Relaxed surfaces of CuInSe2 (Pbam)

Miller indices refer to the conventional cell with roughly a = 42.3 Å, b = 6.7 Å, c = 4.1 Å. A slab's termination, or an adsorbate's site, needn't be the most stable one. Unless it was free, the lattice is the bulk crystal's, which may come from another functional.

A (100) slab (12 Cu, 12 In and 24 Se atoms), relaxed in r2SCAN+rVV10:
48
Lattice="4.0969 0 0 0 6.7294 0 0 0 54.621" pbc="T T F"
Se 0 1.688 7.141
Cu 0 3.855 7.985
Se 2.048 4.949 8.386
In 2.048 0.869 8.501
In 2.048 4.168 10.889
Se 2.048 1.557 11.019
Cu 0 0.797 12.022
Se 0 5.125 12.195
Se 0 1.758 14.252
Cu 0 4.161 14.422
Se 2.048 4.926 15.427
In 2.048 0.81 15.561
In 2.048 4.175 17.923
Se 2.048 1.562 18.055
Cu 0 0.796 19.06
Se 0 5.125 19.233
Se 0 1.764 21.284
Cu 0 4.165 21.463
Se 2.048 4.928 22.472
In 2.048 0.81 22.588
In 2.048 4.203 24.977
Se 2.048 1.579 25.075
Cu 0 0.716 25.949
Se 0 5.087 26.31
Se 0 1.642 28.311
Cu 0 6.014 28.672
Se 2.048 5.151 29.546
In 2.048 2.527 29.644
In 2.048 5.92 32.033
Se 2.048 1.802 32.149
Cu 0 2.564 33.158
Se 0 4.966 33.337
Se 0 1.605 35.388
Cu 0 5.933 35.561
Se 2.048 5.167 36.566
In 2.048 2.555 36.698
In 2.048 5.919 39.06
Se 2.048 1.803 39.194
Cu 0 2.569 40.199
Se 0 4.971 40.369
Se 0 1.605 42.426
Cu 0 5.933 42.599
Se 2.048 5.172 43.602
In 2.048 2.562 43.732
In 2.048 5.86 46.12
Se 2.048 1.781 46.235
Cu 0 2.875 46.636
Se 0 5.041 47.48

A (210) slab (24 Cu, 24 In and 48 Se atoms), relaxed in r2SCAN+rVV10:
96
Lattice="4.0969 0 0 0 44.3877 0 0 0 27.0634" pbc="T T F"
Se 2.048 24.044 6.974
Se 2.048 2.484 7.419
Se 0 32.851 7.352
Cu 0 24.722 7.817
Se 0 20.39 7.869
In 2.048 0.094 8.144
Se 0 11.702 8.323
In 2.048 21.901 8.391
Se 0 42.935 8.378
In 2.048 31.781 8.608
Se 2.048 29.252 8.659
Cu 0 34.591 8.776
In 2.048 10.324 9.035
Se 2.048 39.962 9.01
Cu 0 18.484 9.177
Se 2.048 7.725 9.402
In 2.048 14.634 9.629
Se 2.048 17.389 9.609
Se 0 26.236 9.636
Cu 0 6.65 9.734
Cu 0 28.755 9.703
In 2.048 3.12 9.875
Cu 0 40.771 9.926
Se 0 36.267 10.274
In 2.048 37.905 10.429
Cu 0 44.058 10.57
Se 0 4.532 10.687
Cu 0 11.671 10.84
In 2.048 25.166 10.861
Se 2.048 22.583 10.981
Se 2.048 32.918 11.089
Se 2.048 0.838 11.231
Se 0 14.034 11.259
Cu 0 34.115 11.457
Se 2.048 10.811 11.941
Se 0 41.989 12.044
In 2.048 8.197 12.053
In 2.048 18.165 12.102
Cu 0 22.115 12.089
Se 0 29.217 12.107
In 2.048 30.756 12.512
Se 0 19.68 12.611
Cu 0 4.844 13.096
Se 2.048 38.33 13.063
In 2.048 40.92 13.215
Se 0 7.266 13.341
Se 2.048 26.183 13.287
Cu 0 14.985 13.425
Cu 0 27.362 13.638
Se 0 35.081 13.722
In 2.048 1.428 13.848
Se 2.048 16.164 13.776
Se 2.048 4.017 14
Cu 0 37.504 13.967
Se 0 22.667 14.452
In 2.048 11.592 14.551
Se 0 0.358 15.019
Se 0 13.13 14.956
Cu 0 20.233 14.975
In 2.048 24.182 14.961
In 2.048 34.15 15.01
Se 2.048 31.536 15.122
Cu 0 8.233 15.607
Se 0 28.313 15.804
Se 2.048 41.509 15.832
Se 2.048 9.429 15.975
Se 2.048 19.764 16.082
In 2.048 17.181 16.202
Cu 0 30.676 16.223
Se 0 37.816 16.377
Cu 0 42.677 16.494
In 2.048 4.442 16.635
Se 0 6.081 16.79
Cu 0 1.576 17.137
In 2.048 39.227 17.189
Cu 0 35.697 17.33
Cu 0 13.592 17.361
Se 0 16.111 17.428
In 2.048 27.714 17.435
Se 2.048 24.959 17.455
Se 2.048 34.622 17.662
Cu 0 23.864 17.886
In 2.048 32.024 18.028
Se 2.048 2.386 18.054
Cu 0 7.757 18.287
Se 2.048 13.095 18.404
In 2.048 10.566 18.455
In 2.048 20.447 18.673
Se 0 30.646 18.74
Se 0 43.8 18.686
In 2.048 42.254 18.919
Cu 0 17.626 19.246
Se 0 21.958 19.194
Se 2.048 39.863 19.644
Se 0 9.496 19.711
Se 2.048 18.303 20.09

A (210) slab (36 Cu, 36 In and 72 Se atoms), relaxed in r2SCAN+rVV10:
144
Lattice="4.0969 0 0 0 44.3877 0 0 0 33.476" pbc="T T F"
Se 2.048 24.227 7.126
Se 2.048 2.33 7.246
Se 0 32.893 7.571
Se 0 20.551 7.918
Cu 0 24.869 7.98
In 2.048 44.34 8.023
Se 0 11.747 8.086
Se 0 42.82 8.377
In 2.048 22.045 8.488
In 2.048 10.326 8.717
Se 2.048 29.321 8.854
In 2.048 31.859 8.859
Cu 0 34.624 8.999
Cu 0 18.548 9.081
Se 2.048 39.849 9.102
Se 2.048 7.723 9.172
In 2.048 14.628 9.324
Se 2.048 17.42 9.438
Cu 0 6.633 9.467
In 2.048 3.049 9.676
Se 0 26.338 9.83
Cu 0 28.869 9.935
Cu 0 40.688 9.976
Se 0 4.508 10.415
Se 0 36.248 10.547
Cu 0 43.99 10.547
Cu 0 11.722 10.588
In 2.048 37.876 10.65
Se 0 14.078 10.996
Se 2.048 0.826 11.124
Se 2.048 22.683 11.086
In 2.048 25.278 11.059
Se 2.048 32.964 11.334
Se 2.048 10.845 11.68
In 2.048 8.239 11.805
Cu 0 34.132 11.793
In 2.048 18.159 11.934
Se 0 41.97 12.049
Cu 0 22.15 12.16
Se 0 29.284 12.343
Se 0 19.67 12.489
Cu 0 4.877 12.8
In 2.048 30.832 12.803
Se 0 7.282 13.081
Cu 0 14.957 13.188
Se 2.048 38.355 13.277
In 2.048 40.949 13.281
Se 2.048 26.247 13.515
Se 2.048 16.106 13.569
In 2.048 1.516 13.695
Se 2.048 4.12 13.761
Cu 0 27.45 13.914
Se 0 35.107 14.054
Cu 0 37.538 14.248
In 2.048 11.579 14.269
Se 0 22.594 14.539
Se 0 13.093 14.743
Se 0 0.477 14.899
Cu 0 20.118 14.853
In 2.048 24.113 15
Cu 0 8.192 15.325
In 2.048 34.107 15.311
Se 2.048 31.509 15.361
Se 2.048 9.39 15.671
Se 2.048 41.788 15.795
Se 2.048 19.595 15.942
In 2.048 17.005 16.014
Se 0 28.349 16.157
In 2.048 4.8 16.305
Cu 0 30.758 16.377
Cu 0 42.831 16.441
Se 0 38.065 16.629
Se 0 6.322 16.847
Cu 0 1.556 17.035
Cu 0 13.63 17.099
In 2.048 39.587 17.171
Se 0 16.038 17.319
Se 2.048 24.792 17.534
In 2.048 27.383 17.462
Se 2.048 2.6 17.681
Se 2.048 34.998 17.805
Se 2.048 12.879 18.115
In 2.048 10.281 18.165
Cu 0 36.196 18.151
In 2.048 20.274 18.476
Cu 0 24.27 18.623
Se 0 43.911 18.577
Se 0 31.295 18.733
Se 0 21.793 18.937
Cu 0 6.85 19.228
In 2.048 32.809 19.207
Se 0 9.28 19.422
Cu 0 16.937 19.562
Se 2.048 40.267 19.715
In 2.048 42.872 19.781
Se 2.048 28.282 19.907
Se 2.048 18.14 19.961
In 2.048 3.439 20.195
Se 2.048 6.032 20.199
Cu 0 29.431 20.288
Se 0 37.105 20.395
In 2.048 13.556 20.673
Cu 0 39.511 20.676
Se 0 24.718 20.987
Se 0 15.104 21.133
Cu 0 22.238 21.316
Se 0 2.417 21.427
In 2.048 26.229 21.542
Cu 0 10.255 21.683
In 2.048 36.149 21.671
Se 2.048 33.543 21.796
Se 2.048 11.423 22.142
In 2.048 19.109 22.417
Se 2.048 21.704 22.39
Se 2.048 43.562 22.352
Se 0 30.309 22.48
In 2.048 6.512 22.826
Cu 0 0.398 22.929
Se 0 8.14 22.929
Cu 0 32.666 22.888
Se 0 39.88 23.061
Cu 0 3.7 23.5
Cu 0 15.519 23.541
Se 0 18.05 23.646
In 2.048 41.338 23.8
Se 2.048 26.967 24.038
Cu 0 37.755 24.009
In 2.048 29.76 24.152
Se 2.048 36.665 24.304
Se 2.048 4.539 24.374
Cu 0 25.839 24.395
Cu 0 9.764 24.477
In 2.048 12.529 24.617
Se 2.048 15.067 24.622
In 2.048 34.062 24.759
In 2.048 22.343 24.988
Se 0 1.568 25.099
Se 0 32.641 25.39
In 2.048 0.047 25.453
Cu 0 19.519 25.496
Se 0 23.837 25.558
Se 0 11.495 25.905
Se 2.048 42.058 26.23
Se 2.048 20.161 26.35

A (010) slab (24 Cu, 24 In and 48 Se atoms), relaxed in r2SCAN+rVV10:
96
Lattice="4.0969 0 0 0 42.2981 0 0 0 26.3033" pbc="T T F"
In 2.048 8.851 6.773
Se 0 0.677 7.71
Se 0 36.076 7.665
Se 0 22.358 7.818
Se 0 14.893 7.879
Se 2.048 11.502 7.961
Cu 0 12.542 7.962
Se 0 29.242 7.968
Se 2.048 4.609 8.098
Se 2.048 18.929 8.116
Se 2.048 26.106 8.149
Se 2.048 32.958 8.08
Cu 0 5.758 8.17
Cu 0 20.113 8.328
Se 2.048 39.866 8.283
Se 0 8.044 8.396
In 2.048 16.353 8.442
In 2.048 2.028 8.545
In 2.048 37.244 8.694
In 2.048 23.657 8.782
Cu 0 33.905 8.78
Cu 0 27.036 8.918
In 2.048 30.532 8.887
Cu 0 40.97 9.084
Cu 0 0.956 10.416
Cu 0 15.225 10.418
In 2.048 11.657 10.566
In 2.048 4.672 10.777
Cu 0 8.204 10.773
In 2.048 18.914 10.785
In 2.048 39.895 10.944
Se 2.048 2.092 11.234
Se 0 34.166 11.235
Se 2.048 16.331 11.33
Se 0 27.258 11.404
Se 2.048 37.338 11.366
Se 2.048 9.222 11.489
Se 0 13.031 11.494
Se 2.048 23.426 11.487
Se 0 20.224 11.626
Se 2.048 30.374 11.575
Se 0 5.974 11.746
Se 0 41.259 11.77
Cu 0 36.392 12.146
In 2.048 25.908 12.176
In 2.048 32.871 12.184
Cu 0 22.641 12.342
Cu 0 29.459 12.398
Cu 0 12.839 13.905
Cu 0 19.657 13.961
In 2.048 9.428 14.12
In 2.048 16.39 14.127
Cu 0 5.906 14.158
Se 0 1.039 14.534
Se 0 36.324 14.557
Se 2.048 11.924 14.728
Se 0 22.074 14.677
Se 2.048 18.872 14.816
Se 0 29.267 14.809
Se 2.048 33.076 14.814
Se 2.048 4.96 14.937
Se 0 15.04 14.899
Se 2.048 25.967 14.973
Se 0 8.132 15.068
Se 2.048 40.206 15.07
In 2.048 2.403 15.359
In 2.048 23.384 15.518
Cu 0 34.094 15.53
In 2.048 37.626 15.526
In 2.048 30.641 15.737
Cu 0 27.073 15.886
Cu 0 41.342 15.887
Cu 0 1.328 17.219
In 2.048 11.766 17.416
Cu 0 15.263 17.385
Cu 0 8.393 17.523
In 2.048 18.641 17.521
In 2.048 5.054 17.609
In 2.048 40.27 17.758
In 2.048 25.945 17.861
Se 0 34.254 17.907
Se 2.048 2.433 18.02
Cu 0 22.186 17.975
Cu 0 36.54 18.133
Se 2.048 9.34 18.224
Se 2.048 16.192 18.154
Se 2.048 23.369 18.187
Se 2.048 37.689 18.205
Se 0 13.057 18.336
Cu 0 29.756 18.341
Se 2.048 30.796 18.343
Se 0 27.405 18.424
Se 0 19.94 18.486
Se 0 6.222 18.638
Se 0 41.621 18.593
In 2.048 33.447 19.53

A (010) slab (36 Cu, 36 In and 72 Se atoms), relaxed in r2SCAN+rVV10:
144
Lattice="4.0969 0 0 0 42.2981 0 0 0 33.0327" pbc="T T F"
In 2.048 8.976 6.419
Se 2.048 11.623 7.836
Cu 0 12.646 7.825
Se 0 22.53 7.831
Se 0 0.621 7.93
Se 0 15.007 7.877
Cu 0 5.872 8.035
Se 0 29.351 8.012
Se 0 36.224 7.963
Se 2.048 4.699 8.055
Se 0 8.154 8.137
Se 2.048 19.098 8.121
Se 2.048 26.223 8.141
In 2.048 16.514 8.304
Cu 0 20.286 8.318
Se 2.048 33.08 8.255
In 2.048 2.123 8.388
In 2.048 23.789 8.863
Cu 0 27.119 8.937
Se 2.048 39.956 8.868
In 2.048 30.618 8.966
Cu 0 34.011 8.982
In 2.048 37.352 9.048
Cu 0 41.016 9.504
Cu 0 1.14 10.42
In 2.048 11.771 10.429
Cu 0 15.302 10.381
Cu 0 8.323 10.493
In 2.048 4.861 10.713
In 2.048 19.018 10.794
Se 2.048 2.291 11.314
Se 2.048 9.31 11.285
Se 2.048 16.411 11.268
Se 0 13.1 11.438
Se 0 27.236 11.409
Se 0 34.181 11.444
Se 2.048 23.475 11.531
Se 0 6.144 11.634
Se 0 20.327 11.636
Se 2.048 30.383 11.644
Se 2.048 37.316 11.699
In 2.048 39.917 11.741
Se 0 41.546 11.955
In 2.048 25.943 12.327
Cu 0 29.428 12.415
In 2.048 32.856 12.35
Cu 0 22.745 12.459
Cu 0 36.355 12.48
Cu 0 12.855 13.837
In 2.048 9.398 13.89
Cu 0 5.846 14.037
In 2.048 16.41 13.982
Cu 0 19.842 13.995
In 2.048 2.254 14.093
Se 2.048 11.893 14.64
Se 2.048 4.792 14.712
Se 2.048 18.894 14.734
Se 2.048 39.984 14.669
Se 0 15.077 14.842
Se 0 22.204 14.791
Se 0 29.229 14.829
Se 0 8.114 14.877
Se 0 36.211 14.875
Se 2.048 26.026 14.979
Se 2.048 33.009 14.989
Se 0 1.022 15.097
Cu 0 40.793 15.566
In 2.048 23.538 15.661
In 2.048 37.629 15.662
Cu 0 27.015 15.777
In 2.048 30.54 15.766
Cu 0 33.978 15.767
Cu 0 8.32 17.266
In 2.048 11.758 17.267
Cu 0 15.283 17.256
In 2.048 4.669 17.371
In 2.048 18.761 17.372
Cu 0 1.505 17.467
Se 0 41.276 17.935
Se 2.048 9.29 18.044
Se 2.048 16.272 18.053
Se 0 6.087 18.158
Se 0 13.069 18.204
Se 0 20.095 18.241
Se 0 27.221 18.19
Se 0 34.184 18.156
Se 2.048 23.404 18.299
Se 2.048 37.507 18.321
Se 2.048 2.314 18.363
Se 2.048 30.405 18.392
In 2.048 40.044 18.94
Cu 0 22.456 19.037
Cu 0 36.453 18.995
In 2.048 25.888 19.051
In 2.048 32.9 19.142
Cu 0 29.443 19.196
Cu 0 5.943 20.553
Cu 0 12.87 20.617
Cu 0 19.554 20.573
In 2.048 9.442 20.682
In 2.048 16.355 20.706
Se 0 0.753 21.078
In 2.048 2.381 21.291
Se 2.048 4.982 21.334
Se 2.048 11.915 21.388
Se 0 21.972 21.397
Se 0 36.154 21.398
Se 2.048 18.823 21.501
Se 0 8.117 21.588
Se 0 15.062 21.624
Se 0 29.198 21.595
Se 2.048 32.988 21.748
Se 2.048 40.008 21.719
Se 2.048 25.887 21.764
In 2.048 23.28 22.239
In 2.048 37.438 22.32
Cu 0 33.975 22.539
In 2.048 30.527 22.604
Cu 0 41.158 22.613
Cu 0 26.996 22.651
Cu 0 1.282 23.529
In 2.048 4.946 23.985
Cu 0 8.287 24.051
In 2.048 11.68 24.067
Cu 0 15.179 24.095
Se 2.048 2.342 24.165
In 2.048 18.509 24.17
In 2.048 40.175 24.645
Cu 0 22.012 24.715
In 2.048 25.784 24.729
Se 2.048 9.218 24.777
Se 2.048 16.075 24.892
Se 2.048 23.2 24.911
Se 0 34.144 24.895
Se 0 12.947 25.021
Cu 0 36.426 24.998
Se 2.048 37.599 24.978
Se 0 6.074 25.07
Se 0 41.677 25.102
Se 0 19.768 25.201
Se 0 27.291 25.155
Cu 0 29.652 25.207
Se 2.048 30.675 25.197
In 2.048 33.322 26.614

A (221) slab (48 Cu, 48 In and 96 Se atoms), relaxed in r2SCAN+rVV10 with the first 71 atoms held:
192
Lattice="10.603 0 0 -4.2709 42.6166 0 0 0 24.9589" pbc="T T F"
Se 3.626 37.816 10.61
Se 0.571 16.492 10.744
In 1.048 11.908 10.765
Se 2.171 27.445 10.801
Cu 10.128 1.435 10.862
Se 4.163 8.191 10.878
In 5.299 23.708 10.928
Cu 6.859 34.341 10.897
Se -1.667 40.396 10.937
Se 7.471 29.478 11.049
Se 5.864 19.074 11.051
In -0.018 26.084 11.2
Cu 1.56 36.728 11.193
Cu 4.772 5.888 11.343
In 6.351 16.533 11.336
Se -1.138 13.138 11.487
Se 0.468 23.542 11.485
Se 7.999 2.22 11.598
Cu -0.527 8.275 11.639
In 1.033 18.909 11.608
Se 4.161 15.171 11.734
Se 2.169 34.426 11.657
Cu -3.796 41.182 11.674
Se 5.761 26.125 11.792
In 5.285 30.709 11.771
Se 2.706 4.8 11.926
Se -3.131 36.458 11.909
Cu -1.661 22.602 12.009
In -0.017 33.057 12.059
In 3.168 2.245 12.179
Cu 4.775 12.872 12.204
Se 0.46 30.511 12.332
Se -1.112 20.155 12.381
In 8.486 4.617 12.49
Se 8.008 9.186 12.465
Cu -0.529 15.26 12.495
Se 2.143 41.45 12.489
Se 1.023 0.849 12.627
Cu 3.695 27.039 12.621
In 5.283 37.682 12.626
Se 4.278 22.144 12.735
Se 5.762 33.113 12.651
Se 2.706 11.788 12.785
Cu -1.609 29.427 12.913
In -0.002 40.054 12.937
In 3.183 9.242 13.057
Cu 4.827 19.697 13.107
Se 6.297 5.841 13.207
Se 0.46 37.499 13.19
In 8.485 11.591 13.346
Se 8.008 16.174 13.325
Cu 6.962 1.118 13.443
Se -0.995 27.128 13.382
Se 0.997 7.874 13.459
In 2.133 23.39 13.508
Cu 3.693 34.024 13.478
Se 5.77 40.079 13.518
Se 2.698 18.757 13.631
Se 4.304 29.161 13.63
In 7.418 25.767 13.781
Cu -1.606 36.411 13.774
Cu 1.606 5.571 13.924
In 3.185 16.215 13.916
Se 6.299 12.821 14.067
Se 7.905 23.225 14.066
Se 4.833 1.903 14.179
Cu 6.91 7.958 14.22
In 8.47 18.592 14.189
Se -0.997 34.108 14.238
Se 0.995 14.854 14.315
Se 10.143 4.483 14.507
Se 0.306 22.798 7.282
Se 6.632 31.6 7.34
Se -1.785 42.048 7.343
Se 9.134 12.632 7.522
Se 1.843 34.663 7.5
Se 3.6 16.594 7.842
Se 2.238 6.274 7.931
Se 5.398 27.88 7.872
Se 6.752 38.264 7.935
In 4.516 13.696 8.109
Se -1.622 19.486 8.142
Se 1.613 39.904 8.077
Se 0.12 29.994 8.206
Se 7.298 8.591 8.279
Cu 5.191 30.172 8.323
In 1.824 37.234 8.332
In -3.747 40.831 8.289
In 9.172 10.334 8.377
Cu 0.307 20.752 8.537
In -1.49 23.698 8.739
Cu -0.744 27.983 8.663
Cu 2.287 1.273 8.841
Cu -0.023 34.312 8.82
Cu -0.49 40.713 8.81
Se 0.339 2.509 8.908
Se 1.877 13.446 8.89
Se 3.699 23.867 8.869
Se 5.613 34.613 8.903
In 3.739 26.42 9.036
In -2.17 30.894 8.989
Se 5.679 5.366 9.124
Cu 5.187 36.897 9.075
Se 7.349 15.474 9.197
In -1.408 17.255 9.235
Cu 1.423 23.125 9.338
Cu 7.662 6.553 9.429
Cu 2.316 7.99 9.379
In 3.886 18.485 9.388
Se -1.931 26.203 9.386
In 3.341 33.589 9.436
Cu 8.026 13.062 9.529
Se -0.294 36.571 9.632
In 1.18 4.789 9.683
Cu 2.647 15.559 9.785
Se 3.49 30.937 9.805
Se 0.554 9.5 9.898
Se 2.231 20.444 9.883
Cu 6.457 27.552 9.96
In -2.335 38.052 10.029
Se 5.177 41.823 9.954
Se 4.309 1.161 10.093
Se 7.427 22.345 10.14
Se -1.677 33.272 10.091
In 5.975 3.128 10.159
Se 5.887 12.181 10.204
Cu 1.359 29.75 10.224
In 3.003 40.379 10.24
Cu 8.194 19.874 10.35
In 6.314 9.656 10.452
Se 9.584 6.1 10.679
Cu 3.453 40.674 14.335
Se 2.521 25.806 14.352
In 1.985 30.115 14.443
Se 4.264 36.187 14.428
In -3.231 32.647 14.707
Cu 5.575 22.453 14.757
In 0.115 1.896 14.858
Cu 1.877 12.542 14.918
Cu 6.232 28.829 14.933
In -2.792 39.214 14.923
Se 6.349 19.963 14.97
Se -2.496 30.194 15.018
Se -1.113 41.165 15.017
Se 8.572 0.393 15.144
In 5.499 4.246 15.083
Se 2.487 32.624 15.066
Se 4.782 9.069 15.151
Se -0.255 11.204 15.199
Cu 7.293 14.8 15.172
Se 0.935 21.838 15.216
Cu 0.382 26.613 15.389
In 2.046 37.432 15.364
Se 3.47 5.741 15.5
In 4.548 11.614 15.537
In -0.247 8.53 15.703
In -0.709 23.81 15.708
Cu 0.797 34.224 15.663
Se 5.075 16.114 15.76
Cu 1.759 19.198 15.776
In 4.509 25.048 15.83
Cu 6.19 35.791 15.777
Cu 8.56 5.395 16.012
Se 6.456 26.739 15.996
Se -2.445 37.021 16.013
In -0.596 15.905 16.063
Se -0.524 18.443 16.247
Cu 3.665 1.543 16.3
Se 8.059 7.651 16.28
Cu 9.217 12.778 16.343
Se 2.758 39.665 16.335
Cu 0.878 41.011 16.312
Cu 3.104 7.974 16.35
In 4.644 18.653 16.367
Se 1.326 28.632 16.358
In 3.971 34.138 16.535
Cu 3.792 14.445 16.569
Cu 2.85 21.554 16.581
In 1.356 4.978 16.746
In 6.908 1.439 16.786
Se 1.545 2.34 17.015
Se 4.774 22.831 16.96
Se 6.454 33.72 16.967
Se 2.817 12.512 17.146
Se 7.021 3.998 17.163
Se 1.855 35.542 17.242
Se 8.29 14.562 17.334
In -1.326 28.581 17.309
Se -0.469 25.584 17.376
Se 1.244 7.514 17.656
Se 4.964 0.243 17.796
Se 2.853 19.502 17.851

A (021) slab (48 Cu, 48 In and 96 Se atoms), relaxed in r2SCAN+rVV10:
192
Lattice="10.603 0 0 0 42.2981 0 0 0 24.632" pbc="T T F"
Se 2.378 27.098 6.761
Se 7.613 29.086 6.814
Se 2.312 34.361 6.814
Se 7.679 36.349 6.761
Se 7.601 22.092 6.902
Se 2.3 41.355 6.902
Se 0.465 2.291 8.003
Se 5.767 18.858 8.003
In 5.921 30.353 8.024
In 0.619 33.094 8.024
Se 5.549 4.965 8.059
Se 0.223 9.28 8.082
Se 5.524 11.869 8.082
Se 0.248 16.184 8.059
In 0.654 25.99 8.071
In 5.955 37.457 8.071
In 5.864 23.328 8.211
Se 5.73 25.879 8.249
Se 0.373 30.531 8.218
Se 5.674 32.916 8.218
Se 0.429 37.569 8.249
In 0.563 40.12 8.211
Se 0.403 23.408 8.318
Se 5.704 40.04 8.318
Cu 2.329 0.926 8.38
Cu 7.631 20.223 8.38
Cu 3.469 26.771 8.807
Cu 8.759 29.576 8.794
Cu 3.457 33.871 8.794
Cu 8.771 36.676 8.807
Cu 7.547 5.567 8.888
Cu 2.216 8.651 8.908
Cu 7.517 12.498 8.908
Cu 2.245 15.582 8.888
Cu 8.732 22.743 8.856
Cu 3.431 40.704 8.856
In 5.855 2.997 9.622
In 0.687 4.195 9.586
In 5.988 16.954 9.586
In 0.554 18.152 9.622
In 5.925 9.994 9.73
In 0.624 11.155 9.73
Se 9.673 27.324 9.695
Se 4.32 29.046 9.674
Se 9.622 34.402 9.674
Se 4.372 36.123 9.695
Se 4.231 0.992 9.796
Se 9.533 20.157 9.796
Se 4.271 22.021 9.787
Se 9.572 41.426 9.787
Se 9.504 6.122 9.877
Se 4.161 8.069 9.911
Se 9.462 13.08 9.911
Se 4.202 15.027 9.877
In 2.179 30.454 10.04
In 7.481 32.994 10.04
Cu 10.213 1.595 10.105
Cu 4.911 19.554 10.105
In 7.505 25.968 10.117
In 2.204 37.48 10.117
Cu 4.961 5.646 10.285
Cu 10.298 8.516 10.302
Cu 4.996 12.633 10.302
Cu 10.263 15.503 10.285
In 2.082 23.386 10.275
In 7.383 40.062 10.275
Se 7.828 30.483 10.824
Se 2.526 32.964 10.824
Se 7.853 23.459 10.942
Se 2.555 25.913 10.865
Se 7.856 37.534 10.865
Se 2.551 39.988 10.942
Se 7.978 2.345 11.003
Se 2.677 18.804 11.003
Se 2.693 4.81 11.108
Se 7.985 9.312 11.142
Se 2.683 11.837 11.142
Se 7.994 16.339 11.108
Cu 0.484 26.997 11.604
Cu 5.748 29.404 11.559
Cu 0.446 34.043 11.559
Cu 5.786 36.451 11.604
Cu 5.725 22.528 11.653
Cu 0.423 40.919 11.653
In 3.099 2.273 11.778
In 8.401 18.876 11.778
In 8.385 4.78 11.91
In 3.083 16.369 11.91
In 3.078 9.363 12.004
In 8.379 11.786 12.004
Se 0.832 1.074 12.137
Se 6.133 20.075 12.137
Se 6.162 6.037 12.339
Se 0.86 15.113 12.339
Se 6.577 27.186 12.293
Se 1.283 29.254 12.267
Se 6.584 34.193 12.267
Se 1.275 36.262 12.293
Se 0.853 8.105 12.365
Se 6.154 13.044 12.365
Se 1.304 22.223 12.495
Se 6.605 41.224 12.495
In 9.661 30.512 12.628
In 4.359 32.935 12.628
In 4.354 25.929 12.722
In 9.655 37.518 12.722
In 9.639 23.422 12.854
In 4.338 40.025 12.854
Cu 7.014 1.379 12.979
Cu 1.651 5.847 13.028
Cu 6.953 15.302 13.028
Cu 1.712 19.77 12.979
Cu 6.991 8.255 13.073
Cu 1.689 12.894 13.073
Se 10.046 25.959 13.524
Se 4.754 30.461 13.49
Se 10.055 32.986 13.49
Se 4.744 37.488 13.524
Se 4.76 23.494 13.629
Se 10.062 39.953 13.629
Se 4.886 2.31 13.69
Se 10.187 18.839 13.69
Se 10.184 4.764 13.767
Se 4.911 9.334 13.808
Se 10.212 11.815 13.808
Se 4.882 16.385 13.767
Cu 7.777 26.795 14.347
Cu 2.44 29.665 14.33
Cu 7.742 33.782 14.33
Cu 2.476 36.652 14.347
In 0.054 2.237 14.357
In 5.355 18.912 14.357
In 5.233 4.818 14.516
In 10.535 16.331 14.516
Cu 2.526 22.744 14.527
Cu 7.827 40.703 14.527
In 10.559 9.304 14.592
In 5.258 11.845 14.592
Se 8.578 29.218 14.721
Se 3.276 34.23 14.721
Se 8.468 0.872 14.845
Se 3.166 20.277 14.845
Se 8.507 22.141 14.836
Se 3.235 27.271 14.755
Se 8.536 36.176 14.755
Se 3.206 41.306 14.836
Se 3.065 6.175 14.937
Se 8.367 14.974 14.937
In 6.813 31.144 14.902
In 1.511 32.304 14.902
Se 8.418 7.896 14.958
Se 3.117 13.253 14.958
In 6.883 24.146 15.01
In 1.449 25.344 15.046
In 6.75 38.103 15.046
In 1.582 39.301 15.01
Cu 5.192 26.716 15.744
Cu 10.523 29.8 15.724
Cu 5.221 33.647 15.724
Cu 10.493 36.731 15.744
Cu 4.006 1.594 15.776
Cu 9.269 5.622 15.825
Cu 3.98 8.427 15.838
Cu 9.281 12.722 15.838
Cu 3.968 15.527 15.825
Cu 9.308 19.555 15.776
Se 1.733 2.258 16.314
Se 7.034 18.891 16.314
Cu 10.409 22.075 16.252
Cu 5.108 41.372 16.252
In 6.874 2.179 16.421
Se 7.008 4.729 16.383
Se 1.763 9.382 16.414
Se 7.064 11.767 16.414
Se 1.707 16.42 16.383
In 1.573 18.971 16.421
In 1.482 4.841 16.561
In 6.818 9.204 16.608
In 1.516 11.945 16.608
In 6.783 16.308 16.561
Se 1.67 23.44 16.629
Se 7.189 26.114 16.573
Se 1.912 30.429 16.55
Se 7.214 33.018 16.55
Se 1.888 37.333 16.573
Se 6.972 40.007 16.629
Se 5.137 0.943 17.73
Se 10.439 20.206 17.73
Se 5.125 7.937 17.818
Se 10.426 13.212 17.818
Se 10.361 5.949 17.871
Se 5.059 15.2 17.871
